Relaxed surfaces of LiAsTeO6 (R3)

Miller indices refer to the conventional cell with roughly a = 5.0 Å, c = 14.1 Å. A slab's termination, or an adsorbate's site, needn't be the most stable one. Unless it was free, the lattice is the bulk crystal's, which may come from another functional.

A (0001) slab (6 As, 6 Li, 36 O and 6 Te atoms), relaxed in r2SCAN with the first 20 atoms held:
54
Lattice="4.9741 0 0 0 8.6154 0 0 0 28.9315" pbc="T T F"
Li 0 2.872 12.021
Li 2.487 7.179 12.021
O 1.605 0.173 13.026
O 4.022 1.304 13.026
O 1.834 2.831 13.026
O 4.092 4.481 13.026
O 1.535 5.611 13.026
O 4.321 7.139 13.026
As 2.487 1.436 14.035
As 0 5.744 14.035
Te 0 0 14.129
Te 2.487 4.308 14.129
O 3.356 0.24 15.136
O 1.017 1.281 15.136
O 3.088 2.787 15.136
O 0.869 4.548 15.136
O 3.504 5.588 15.136
O 0.601 7.094 15.136
Li 2.487 1.436 16.911
Li 0 5.744 16.911
Li 0.017 8.599 7.617
O 4.093 1.573 8.241
O 1.521 2.658 8.219
O 4.377 4.237 8.218
O 1.592 5.96 8.2
O 4.028 7.039 8.222
O 1.851 8.566 8.226
As 0.022 2.866 9.216
As 2.487 7.145 9.223
Te 2.487 1.434 9.345
Te 0.022 5.705 9.303
O 3.522 2.705 10.34
O 3.372 5.961 10.319
O 1.022 6.998 10.348
O 3.088 8.508 10.336
O 0.873 1.657 10.369
O 0.623 4.203 10.354
O 4.332 1.409 17.954
O 1.626 3.036 18.038
O 4.003 4.203 18.035
O 1.81 5.674 18.035
O 4.087 7.356 17.954
O 1.545 8.471 17.958
As 4.973 0.012 18.892
Te 0.003 2.896 19.077
As 2.489 4.293 19.112
Te 2.483 7.153 19.059
O 0.578 1.331 20.081
O 3.388 3.072 20.13
O 1.001 4.13 20.148
O 3.097 5.7 20.131
O 0.865 7.445 20.081
O 3.497 8.455 20.069
Li 4.952 -0.001 21.374

A (10-14) slab (4 As, 4 Li, 24 O and 4 Te atoms), relaxed in r2SCAN with the first 16 atoms held:
36
Lattice="4.9741 0 0 0 7.5436 0 0 0 24.963" pbc="T T F"
O 4.321 7.38 10.524
O 0.869 3.177 10.597
As 0 1.553 10.66
Li 2.487 6.697 11.263
O 1.535 0.999 11.514
Te 2.487 2.707 11.52
O 3.088 4.518 11.739
O 4.092 1.86 12.248
O 1.017 5.664 12.715
O 1.834 3.116 13.317
O 3.356 6.457 13.39
As 2.487 4.833 13.453
Li 0 2.433 14.056
O 4.022 4.279 14.307
Te 0 5.986 14.313
O 0.601 0.254 14.532
O 1.092 6.556 7.219
O 2.144 4.169 7.578
O 3.439 7.209 7.689
As 2.523 5.691 8.06
Li 0.525 3.485 8.403
Te 0.054 6.915 8.742
O 0.582 1.232 8.945
O 4.15 5.205 8.885
O 1.674 6.157 9.591
O 3.489 2.377 9.94
O 1.607 5.139 15.057
O 3.435 1.424 15.325
O 0.743 2.269 16.029
O 4.318 6.404 16.124
As 4.898 0.614 16.21
Li 2.673 5.243 16.734
Te 2.434 1.868 16.867
O 1.434 0.232 17.193
O 2.662 3.494 17.596
O 3.951 0.983 17.704

A (01-15) slab (5 As, 5 Li, 30 O and 5 Te atoms), relaxed in r2SCAN with the first 18 atoms held:
45
Lattice="4.9741 0 0 2.487 8.6869 0 0 0 26.3033" pbc="T T F"
O 1.834 1.506 11.12
Te 2.487 3.347 11.201
O 3.504 4.973 11.312
O 5.844 4.113 11.898
O 4.022 0.244 11.98
O 4.092 7.996 12.617
As 2.487 0.921 12.74
Li 4.974 6.1 12.692
O 3.088 2.657 12.889
O 6.808 6.633 13.546
Te 2.487 8.474 13.626
O 1.017 1.413 13.737
O 3.356 0.553 14.323
O 4.022 5.37 14.405
O 1.605 4.436 15.042
Li 2.487 2.54 15.117
As 2.487 6.048 15.165
O 3.088 7.784 15.315
O 4.964 0.594 6.74
O 4.072 7.146 7.095
O 6.626 6.413 7.717
As 2.566 8.009 7.721
Li 2.54 4.694 8.038
O 4.337 5.065 8.711
Te 5.023 6.952 8.727
O 6.05 8.526 8.86
O 3.429 7.887 9.344
O 1.545 3.81 9.548
O 4.092 2.868 10.19
Li 4.866 0.803 10.27
As 4.972 4.494 10.308
O 5.574 6.231 10.443
O 4.282 3.09 16.037
Te 4.977 4.908 16.063
O 5.991 6.534 16.162
O 1.557 1.858 16.703
O 3.37 5.716 16.757
O 4.223 0.845 17.374
Li 2.92 7.738 17.419
As 5.011 2.517 17.663
O 5.579 4.231 17.762
Te 2.509 1.222 18.218
O 4.556 8.189 18.507
O 3.521 2.775 18.702
O 0.981 1.998 19.111

A (01-18) slab (7 As, 7 Li, 42 O and 7 Te atoms), relaxed in r2SCAN with the first 24 atoms held:
63
Lattice="4.9741 0 0 0 12.4849 0 0 0 26.7425" pbc="T T F"
O 0.869 1.458 11.176
As 2.487 10.649 11.382
O 4.321 7.574 11.594
O 3.088 12.323 11.865
Te 0 9.364 12.03
O 1.535 6.168 12.192
Li 0 3.254 12.34
O 1.017 10.937 12.455
O 4.092 5.128 12.635
O 3.356 9.98 12.863
As 0 6.685 13.069
O 1.834 3.61 13.281
O 0.601 8.359 13.553
Te 2.487 5.401 13.718
O 4.022 2.205 13.88
Li 2.487 11.775 14.028
O 3.504 6.974 14.143
O 1.605 1.164 14.323
O 0.869 6.016 14.55
As 2.487 2.722 14.756
O 4.321 12.131 14.969
O 3.088 4.396 15.24
Te 0 1.437 15.405
O 1.535 10.726 15.567
O 4.078 5.379 7.043
O 2.487 7.539 7.066
O 1.657 4.554 7.506
Li 2.548 2.86 7.615
As 2.571 6.123 7.826
O 4.361 3.026 8.227
Te 0.059 4.891 8.609
O 1.568 1.633 8.819
O 1.088 6.413 9.023
O 4.109 0.59 9.261
Li 0.014 11.306 9.288
O 3.437 5.683 9.389
As 0.022 2.175 9.697
O 1.852 11.571 9.882
O 0.627 3.846 10.144
Te 2.506 0.866 10.373
O 4.019 10.148 10.488
Li 2.449 7.045 10.718
O 3.517 2.45 10.757
O 1.595 9.119 10.898
O 1.004 3.029 15.783
Li 0.068 7.981 15.77
O 4.11 9.707 16.005
O 3.362 2.098 16.238
As 0.016 11.271 16.527
O 1.843 8.162 16.677
O 0.625 0.473 16.912
O 4.093 6.836 17.082
Te 2.503 9.96 17.095
Li 2.927 3.911 17.365
O 1.78 5.694 17.547
O 3.495 11.538 17.515
O 0.897 10.554 17.937
As 2.565 7.287 18.161
O 4.606 4.16 18.39
Te 0.063 5.906 18.442
O 3.123 8.936 18.607
O 1.075 7.323 19.23
O 3.507 6.475 19.469

A (2-1-19) slab (8 As, 8 Li, 48 O and 8 Te atoms), relaxed in r2SCAN with the first 28 atoms held:
72
Lattice="8.6154 0 0 -1.4359 8.9211 0 0 0 24.8814" pbc="T T F"
As 4.308 3.393 10.448
Te 7.179 3.444 10.37
Li 5.744 0.208 10.77
O -0.132 2.043 10.77
O 3.045 2.102 10.809
O 5.703 2.294 10.934
O 1.351 6.579 11.22
O 7.42 6.804 11.367
O 4.153 6.927 11.448
Te 2.872 5.524 11.733
As 0 5.473 11.812
Li 1.436 2.289 12.133
O 4.176 4.123 12.134
O 7.352 4.182 12.172
O 1.395 4.374 12.298
O 5.658 8.659 12.584
O 3.112 8.884 12.731
O 1.281 0.086 12.812
Te 7.179 7.604 13.097
As 4.308 7.553 13.175
Li 5.744 4.369 13.497
O -0.132 6.203 13.497
O 3.045 6.262 13.536
O 5.703 6.454 13.661
O 2.787 1.818 13.947
O 0.24 2.043 14.094
O 5.588 2.166 14.175
Te 4.308 0.763 14.46
O 4.263 8.68 6.928
O 3.204 0.427 7.343
O 8.349 0.536 7.408
O 6.934 6.645 7.632
O 1.946 6.681 7.719
As 2.889 8.037 7.937
Te 5.79 7.987 7.955
Li 3.251 5.309 8.236
O 1.372 2.4 8.42
Li 0.094 6.371 8.462
O 7.391 2.636 8.645
O 4.298 6.965 8.619
O 4.124 2.756 8.713
As 0.001 1.348 9.028
Te 2.859 1.339 9.009
O 2.775 8.885 9.509
O 7.348 0.031 9.588
O 1.378 0.228 9.564
O 5.654 4.502 9.886
O 3.067 4.699 10.018
O -0.16 4.851 10.061
As 1.436 0.706 14.528
Li 1.522 6.418 14.752
O -1.261 8.327 14.91
O 4.174 8.28 14.87
O 1.4 8.528 15.022
O 7.078 3.914 15.326
O 4.523 4.164 15.257
O 1.127 4.387 15.543
Te -0.024 2.838 15.85
As 5.727 2.822 15.896
O 1.325 1.441 16.205
Li 5.702 8.165 16.203
O 4.437 1.541 16.259
O 7.094 1.71 16.414
O 2.699 6.066 16.448
Te 4.274 5.104 16.882
O 5.338 6.5 17.247
Li 2.844 2.028 17.34
As 1.353 4.934 17.276
O 5.449 3.641 17.48
O 0.335 3.424 17.638
O 2.877 4.051 17.821
O 0.579 6.102 18.066

A (10-17) slab (6 As, 6 Li, 36 O and 6 Te atoms), relaxed in r2SCAN with the first 23 atoms held:
54
Lattice="4.9741 0 0 -2.487 11.1779 0 0 0 26.0657" pbc="T T F"
O 1.535 0.725 10.902
O 1.017 5.543 10.899
Li 0 10.053 11.12
O 4.092 1.742 11.397
O 3.356 6.478 11.355
As 2.487 4.921 11.821
O 1.834 3.225 12.119
O 0.601 8.062 12.125
Te 0 6.254 12.366
O -0.952 4.599 12.787
O -1.47 9.416 12.784
Li 0 2.749 13.005
O 0.869 10.352 13.239
O 1.605 5.616 13.282
As 0 8.795 13.706
O 0.601 0.758 14.01
O -0.653 7.099 14.003
Te 2.487 10.127 14.25
O 3.504 2.112 14.669
O 1.535 8.472 14.672
Li 2.487 6.622 14.89
O 0.869 3.047 15.124
O -0.882 9.489 15.166
O -1.42 8.808 7.303
O 0.939 9.596 7.566
O -0.341 6.639 8.22
As 0.025 8.25 8.321
O 0.615 0.22 8.357
Te 2.523 9.603 8.679
O 3.496 1.664 9.004
Li 2.976 6.186 9.161
O 1.638 7.977 9.25
O 0.89 2.611 9.474
O -0.83 9.049 9.691
As 0.007 1.058 9.854
O 3.087 4.2 10.253
O 1.818 10.544 10.253
Te 2.497 2.357 10.466
As 0.008 1.478 15.576
O 3.108 4.637 15.916
O 1.85 10.972 15.924
Te 2.486 2.826 16.113
O 0.986 6.005 16.394
O 1.532 1.188 16.595
Li 0.09 10.208 16.713
O 3.264 6.986 16.874
O 4.088 2.214 17.065
As 2.448 5.433 17.432
O 1.83 3.718 17.775
Te 0.001 6.868 17.768
O 0.259 8.637 18
Li -0.033 3.525 18.228
O -0.995 5.248 18.441
O 1.515 6.159 18.807

A (3-1-27) slab (9 As, 9 Li, 54 O and 9 Te atoms), relaxed in r2SCAN with the first 30 atoms held:
81
Lattice="9.0359 0 0 0.5476 9.0193 0 0 0 25.6068" pbc="T T F"
O 6.658 5.087 10.688
Li 8.329 3.494 10.762
O 2.437 4.464 10.987
O 4.5 2.658 11.061
O 2.733 0.812 11.233
As 2.665 2.654 11.24
Te 0.891 0.425 11.612
O 0.873 2.38 11.562
O 7.977 0.367 11.744
Li 3.4 5.988 12.048
O 1.729 7.581 11.973
O 8.607 5.152 12.347
O 6.544 6.958 12.273
O 6.841 3.306 12.518
As 6.773 5.148 12.526
O 4.98 4.874 12.847
Te 4.998 2.919 12.897
O 3.048 2.86 13.03
O 5.289 1.055 13.259
Li 7.508 8.482 13.334
O 1.067 0.432 13.559
O 3.678 7.646 13.632
O 1.912 5.8 13.804
As 1.844 7.642 13.812
O 9.087 7.368 14.133
Te 9.105 5.413 14.183
O 7.155 5.354 14.316
O 0.36 3.549 14.545
Li 2.031 1.956 14.619
O 5.175 2.926 14.845
O 8.519 2.589 6.969
O 8.585 5.832 6.965
O 1.548 4.118 7.262
O 5.214 1.897 7.438
As 8.732 4.325 7.574
Te 6.9 2.162 7.968
O 3.598 8.169 7.975
O 7.428 0.279 8.123
O 6.981 4.056 8.129
Li 9.38 7.156 8.129
Li 3.667 0.944 8.181
O 3.957 4.998 8.451
O 5.768 6.765 8.516
As 3.912 6.774 8.773
Te 2.174 4.468 9.015
O 2.069 6.389 9.1
O 9.273 4.311 9.312
O 2.567 2.612 9.384
O 0.379 0.202 9.779
O 7.306 1.998 9.849
As 7.578 0.169 9.938
O 8.196 7.338 9.863
Te 6.338 6.965 10.292
O 6.367 8.899 10.342
O 4.365 6.885 10.534
O 7.299 1.096 14.817
As 5.42 1.126 15.064
O 6.025 8.318 15.128
O 3.632 0.877 15.476
Te 4.164 7.936 15.477
O 2.211 7.831 15.606
Li 5.957 4.463 15.726
O 4.648 6.115 15.921
O 2.45 3.652 16.034
O 9.292 5.424 16.145
O 0.693 1.778 16.302
As 0.589 3.625 16.381
Te 7.864 1.329 16.596
O 5.896 1.345 16.838
O 7.85 3.246 16.851
Li 0.744 7.305 16.926
O 4.207 7.991 17.412
O 4.879 4.28 17.494
O 8.741 8.854 17.533
As 4.718 6.184 17.748
Te 3.061 3.798 17.827
Li 4.359 0.753 18.07
O 1.118 3.837 18.091
O 3.054 5.702 18.306
O 3.387 2.277 18.721
O 5.995 6.453 18.692

A (3-2-18) slab (9 As, 9 Li, 54 O and 9 Te atoms), relaxed in r2SCAN with the first 32 atoms held:
81
Lattice="7.5436 0 0 0.984 11.4089 0 0 0 25.1458" pbc="T T F"
Li 7.681 9.838 10.71
O 2.844 7.956 10.783
O 5.502 9.081 10.831
O 3.177 0.166 10.921
Te 3.691 9.712 10.934
As 1.553 0.893 11.402
O 1.983 10.545 11.396
O 2.385 2.536 11.479
O 7.38 1.529 11.603
Li 3.417 6.302 11.928
O 6.124 4.42 12
O 1.238 5.545 12.049
O 7.441 8.039 12.139
Te 6.97 6.176 12.152
O 5.263 7.009 12.613
As 5.816 8.766 12.62
O 6.648 10.409 12.696
O 4.1 9.402 12.821
Li 6.697 2.766 13.146
O 1.86 0.885 13.218
O 4.518 2.009 13.266
Te 2.707 2.641 13.369
O 3.177 4.503 13.357
O 0.999 3.474 13.831
As 1.553 5.23 13.837
O 2.385 6.873 13.914
O 7.38 5.866 14.038
O 6.124 8.758 14.435
Li 3.417 10.639 14.363
O 1.238 9.882 14.484
O 6.457 0.967 14.574
Te 6.97 10.514 14.587
O 7.87 10.619 6.895
O 6.947 7.229 7.014
O 1.944 8.348 7.225
O 4.14 0.668 7.481
Te 7.62 8.8 7.56
O 6.605 1.613 7.844
As 5.575 0.027 7.911
O 2.767 3.891 7.888
O 6.046 9.674 8.178
Li 2.93 1.883 8.261
Li 7.409 5.798 8.3
O 4.012 7.131 8.343
O 5.383 4.781 8.444
Te 3.515 5.317 8.678
As 2.489 8.022 8.922
O 1.842 6.259 9.035
O 3.319 9.619 9.052
O 0.767 8.633 9.343
O 1.224 1.225 9.597
O 7.413 3.707 9.648
O 6.099 0.06 9.661
Te 6.941 1.826 9.696
O 5.258 2.674 10.217
As 5.798 4.395 10.18
O 6.602 6.074 10.269
O 4.038 5.033 10.497
As 4.82 1.697 15.041
O 5.683 3.395 14.977
O 5.252 11.377 15.054
O 3.108 2.353 15.274
Li 6.657 7.015 15.462
O 1.865 5.205 15.638
O 4.623 6.477 15.813
Te 2.724 6.968 15.84
O 3.175 8.83 15.815
As 1.523 9.561 16.247
O 1.012 7.835 16.381
O 7.304 10.18 16.438
Li 1.943 3.442 16.601
O 5.238 1.813 16.818
Te 6.14 3.577 16.793
O 6.616 5.379 16.853
O 2.115 10.797 17.161
Li 7.255 0.697 17.263
O 7.71 2.77 17.267
As 4.835 6.08 17.594
O 4.568 4.269 17.713
O 3.045 6.471 17.667
O 5.513 6.983 18.733

A (2-1-16) slab (6 As, 6 Li, 36 O and 6 Te atoms), relaxed in r2SCAN with the first 18 atoms held:
54
Lattice="7.5436 0 0 -3.2798 7.9667 0 0 0 23.604" pbc="T T F"
O 3.177 4.506 10.617
Li -0.847 2.757 10.674
O 2.385 6.933 10.806
O 4.518 2.028 10.909
Te 2.707 2.667 10.914
O 1.86 0.909 11.033
As 1.553 5.298 10.981
O -0.164 5.957 11.083
O 0.999 3.561 11.243
O 6.457 1.197 12.361
Li -0.847 7.416 12.418
O 5.664 3.625 12.549
As 4.833 1.99 12.725
O 4.518 6.686 12.653
Te 2.707 7.326 12.658
O 3.116 2.649 12.826
O 1.86 5.567 12.777
O 4.279 0.253 12.987
O -0.578 2.916 6.825
O 2.738 7.577 7.121
O 4.118 4.27 7.22
O -1.002 5.447 7.357
O 1.041 0.744 7.452
Li 3.281 2.526 7.485
Te 6.709 1.163 7.69
As 5.671 3.883 7.683
O 5.102 2.117 8.122
Li 3.034 5.815 8.051
O -0.154 7.798 8.801
O 2.29 2.288 9.057
O 1.205 5.331 9.118
As 1.531 0.612 9.243
Te -0.607 5.97 9.183
O -1.422 4.166 9.382
O -0.221 1.258 9.489
O -2.312 6.854 9.493
O 1.435 0.36 14.133
Li 2.486 4.02 14.146
O -1.099 5.868 14.132
O 0.294 3.525 14.412
O 5.119 2.233 14.493
Te -1.577 4.021 14.454
As -2.707 6.679 14.49
O 3.091 7.334 14.558
O 4.261 4.945 14.739
O 2.269 2.657 15.6
Li 5.215 0.636 15.83
Te 1.868 0.832 15.93
As 0.602 3.446 16.235
O -2.398 7.113 16.198
O -1.227 3.804 16.309
O 3.467 0.312 16.546
O 0.324 1.707 16.742
O 1.256 4.649 17.075

A (0 1 -1 11) slab (9 As, 9 Li, 54 O and 9 Te atoms), relaxed in r2SCAN with the first 32 atoms held:
81
Lattice="4.9741 0 0 2.487 16.5346 0 0 0 26.9333" pbc="T T F"
Te 4.974 11.859 11.268
O 4.092 7.583 11.437
O 3.088 14.819 11.406
O 1.834 6.007 11.925
O 5.991 13.38 11.851
As 4.974 9.088 12.027
Li 2.487 1.634 12.226
O 3.356 12.386 12.159
O 4.022 4.548 12.377
Te 2.487 7.744 12.542
O 1.605 3.468 12.711
O 5.575 10.704 12.68
O 3.504 9.265 13.125
O 4.321 1.892 13.199
As 2.487 4.973 13.302
O 5.844 8.271 13.433
Li 2.487 14.053 13.5
O 1.535 0.433 13.651
Te 4.974 3.629 13.816
O 3.088 6.589 13.954
O 6.579 15.888 13.985
O 1.017 5.15 14.399
O 4.321 14.312 14.473
As 4.974 0.858 14.576
O 3.356 4.156 14.707
Li 4.974 9.939 14.775
O 6.509 12.853 14.925
Te 4.974 16.049 15.09
O 0.601 2.474 15.228
O 4.092 11.773 15.259
O 3.504 1.036 15.673
O 1.834 10.197 15.747
O 1.566 4.288 7.117
O 4.968 6.443 7.348
Li 5.018 1.743 7.476
O 4.126 3.431 7.499
As 5.037 4.966 7.982
O 1.864 1.826 8.065
O 4.052 0.37 8.526
Te 2.529 3.665 8.627
Li 4.984 14.136 8.84
O 4.101 15.836 8.881
O 3.557 5.139 9.182
As 2.507 0.858 9.447
O 6.825 14.267 9.369
O 0.934 4.368 9.487
O 4.02 12.793 9.815
O 3.11 2.472 10.043
Li 2.487 9.934 10.007
Te 2.505 16.011 10.019
O 6.578 11.721 10.122
O 1.029 1.015 10.538
O 4.328 10.146 10.603
O 3.357 0.017 10.85
As 2.485 13.212 10.784
Li 4.969 5.607 11.063
O 1.528 8.679 11.074
As 4.981 13.28 15.941
O 0.874 0.085 15.977
Li 2.535 5.994 16.177
O 4.003 8.721 16.18
Te 2.492 11.921 16.371
O 1.599 7.667 16.508
O 5.594 14.932 16.482
O 3.482 13.466 16.925
O 4.317 6.048 17.024
As 2.486 9.18 17.2
O 1.587 4.684 17.296
O 5.861 12.447 17.265
Li 0.389 1.737 17.355
Te 4.972 7.809 17.623
O 4.245 3.503 17.651
O 3.114 10.784 17.764
O 5.964 9.324 18.213
O 2.099 1.895 18.339
As 5.031 5.038 18.417
O 3.359 8.284 18.516
Te 2.528 3.63 18.564
O 5.594 6.626 19.02
O 3.54 4.964 19.483
O 0.995 4.091 19.636

A (11-26) slab (6 As, 6 Li, 36 O and 6 Te atoms), relaxed in r2SCAN with the first 23 atoms held:
54
Lattice="7.5436 0 0 -3.2798 7.9667 0 0 0 25.3619" pbc="T T F"
O 5.084 0.683 10.407
O 2.967 5.693 10.457
O 3.828 3.173 10.617
O 0.089 0.129 11.257
O 6.486 2.41 11.446
O 5.145 5.391 11.549
As 3.521 4.555 11.795
Te 4.675 1.925 11.862
Li 1.121 2.014 12.102
O 2.967 1.034 12.2
O 1.804 3.991 12.151
O 0.548 6.481 12.361
O 4.352 3.437 13.001
O 3.206 5.719 13.189
O 5.145 0.733 13.293
As 0.241 7.863 13.538
Te 1.395 5.233 13.605
Li -2.159 5.323 13.845
O -0.313 4.343 13.944
O -1.476 7.299 13.895
O 0.548 1.823 14.105
O 1.073 6.745 14.745
O 3.206 1.06 14.933
O -0.521 4.317 7.143
O -0.449 7.007 7.085
O 2.136 3.256 7.703
As -0.832 5.853 8.132
Te 0.495 3.327 8.424
Li 3.932 3.47 8.519
O 5.038 5.317 8.623
O 6.348 2.344 8.683
O 3.819 7.819 8.891
O 0.295 4.988 9.362
O -1.057 7.02 9.697
O 0.899 2.126 9.893
As 6.825 1.229 10.036
Te 4.697 6.593 10.095
Li 0.988 6.676 10.389
O 1.828 4.126 15.123
Li 5.622 0.78 15.23
Te 1.366 0.571 15.334
As 0.249 3.205 15.303
O 6.075 2.673 15.547
O 3.941 7.628 15.5
O 4.664 5.037 15.764
O 1.009 2.055 16.495
O -0.168 4.361 16.743
Li 1.23 5.867 16.869
As 4.357 6.438 16.899
O -1.612 7.361 16.856
Te 5.542 3.842 17.048
O 2.852 6.525 17.544
O 4.872 2.515 18.014
O 5.16 5.352 18.154

A (02-27) slab (7 As, 7 Li, 42 O and 7 Te atoms), relaxed in r2SCAN with the first 25 atoms held:
63
Lattice="4.9741 0 0 2.487 14.0248 0 0 0 25.5267" pbc="T T F"
As 4.974 6.434 10.765
O 0.869 0.876 10.886
O 4.092 4.824 10.923
Li 4.974 2.97 11.324
O 6.509 11.104 11.636
O 3.504 7.09 11.663
Te 2.487 5.47 11.834
O 1.834 3.642 12.073
O 5.575 13.638 12.114
As 4.974 11.902 12.268
O 5.844 6.344 12.388
O 4.092 10.293 12.425
Li 4.974 8.439 12.826
O 4.022 2.548 13.138
O 3.504 12.559 13.165
Te 2.487 10.939 13.336
O 3.088 5.082 13.617
O 1.834 9.111 13.575
As 2.487 3.346 13.77
O 1.605 1.737 13.927
O 5.844 11.813 13.89
Li 4.974 13.908 14.329
O 4.022 8.017 14.641
O 1.017 4.003 14.667
Te 4.974 2.383 14.838
O 2.452 10.391 6.325
O 4.097 8.419 7.127
As 2.587 9.385 7.566
O 1.672 7.818 7.9
O 5.087 2.227 8.293
Li 2.569 6.181 8.445
O 6.081 10.12 8.61
O 4.005 14.006 8.674
Te 5.046 8.562 8.762
O 4.347 6.698 9.104
As 5.014 0.922 9.247
O 3.453 9.589 9.189
O 6.573 13.371 9.357
Li 2.422 11.424 9.772
O 1.547 5.61 10.144
O 3.491 1.586 10.229
Te 4.979 14.014 10.297
O 5.576 8.158 10.601
O 4.332 12.159 10.611
O 4.289 0.589 15.167
O 3.055 10.528 15.163
As 2.475 8.814 15.289
O 3.374 3.303 15.402
O 1.667 7.178 15.434
Li 2.974 5.355 15.684
O 4.063 13.522 16.037
Te 4.951 7.747 16.265
O 5.98 9.369 16.301
O 0.618 2.031 16.639
As 5.033 0.335 16.856
O 4.492 6.121 16.878
O 3.393 8.723 16.913
O 6.733 12.656 16.888
Li 2.999 10.959 17.162
Te 5.02 13.189 17.641
O 3.547 0.771 17.847
O 4.578 11.544 18.226
O 1.005 0.083 18.379
